Relaxed point defects in Nb3Ge2 (P4/mbm)

Each is one defect in a periodic cell, named by the atoms that it adds and removes. Nearby atoms may have rearranged, and its site needn't be the most stable one. Unless it was free, the lattice is the bulk crystal's, which may come from another functional.

One interstitial Ni atom (Ge32Nb48Ni), relaxed in PBEsol with the lattice free:
81
Lattice="6.8316 -6.8316 -7.0809 -6.8316 -6.8316 7.0809 0 -27.3264 -14.1618" pbc="T T T"
Ge 4.342 -33.214 -17.727
Ge 5.906 -29.827 -17.7
Nb 5.756 -25.111 -15.98
Nb 2.295 -33 -15.945
Nb 4.534 -28.485 -15.945
Nb 0.009 -34.172 -14.163
Nb 3.414 -30.743 -14.161
Ge 2.499 -28.251 -14.175
Nb 0.012 -27.316 -14.163
Ge 4.299 -26.395 -14.194
Ge 5.898 -23.026 -14.193
Ge 0.943 -31.671 -14.147
Nb -1.123 -38.682 -12.397
Nb -1.113 -31.923 -12.397
Nb 1.162 -29.615 -12.397
Nb 2.213 -26.256 -12.397
Ni 3.416 -23.913 -12.396
Nb 4.614 -21.566 -12.397
Ge -2.523 -33.264 -10.641
Ge -0.896 -29.848 -10.641
Nb 0.012 -27.316 -10.631
Ge 0.93 -24.796 -10.6
Ge 2.529 -21.427 -10.6
Nb 0.009 -20.509 -10.631
Ge 4.329 -19.571 -10.619
Ge 5.885 -16.151 -10.646
Nb -4.618 -33.085 -8.899
Nb -2.217 -28.4 -8.899
Nb 1.157 -15.96 -8.864
Nb -1.16 -25.03 -8.849
Nb 1.071 -22.71 -8.814
Nb 2.295 -19.337 -8.849
Nb 4.534 -14.822 -8.849
Nb 5.757 -11.448 -8.814
Nb -3.418 -30.742 -7.64
Ge -5.902 -31.627 -7.113
Ge -4.302 -28.258 -7.113
Nb -0.016 -27.337 -7.082
Ge -2.502 -26.402 -7.094
Ge -0.946 -22.983 -7.066
Nb -0.012 -20.481 -7.082
Ge 0.923 -17.995 -7.094
Nb 3.414 -17.079 -7.08
Ge 2.486 -14.608 -7.066
Ge 4.309 -12.769 -7.072
Ge 5.936 -9.353 -7.072
Nb 3.414 -10.248 -7.013
Nb -5.762 -29.542 -5.316
Nb -4.526 -26.205 -5.316
Nb -1.165 -25.038 -5.316
Nb -2.309 -21.617 -5.316
Nb -1.072 -18.28 -5.316
Nb 1.12 -15.971 -5.316
Nb 2.234 -12.553 -5.316
Nb 4.594 -7.943 -5.316
Ge -5.889 -24.839 -3.565
Nb -3.417 -23.911 -3.552
Ge 0.893 -11.142 -3.56
Nb 3.414 -10.248 -3.62
Ge 2.519 -7.726 -3.56
Ge -4.333 -21.42 -3.538
Nb -0.012 -20.481 -3.55
Ge -2.533 -19.563 -3.519
Ge -0.934 -16.195 -3.519
Nb -0.015 -13.674 -3.55
Nb -3.418 -17.079 -2.99
Nb -1.16 -11.367 -1.783
Nb 1.072 -9.047 -1.818
Nb 1.157 -2.297 -1.768
Nb -4.618 -19.422 -1.733
Nb -2.217 -14.737 -1.733
Ge -5.939 -17.974 0.009
Ge -4.312 -14.558 0.009
Ge -2.489 -12.719 0.015
Ge -0.926 -9.333 -0.013
Nb -5.722 -15.899 1.765
Nb -4.545 -12.5 1.765
Nb -2.29 -7.995 1.765
Ge -5.909 -11.163 3.543
Nb -3.417 -10.248 3.529
Ge -4.346 -7.777 3.516
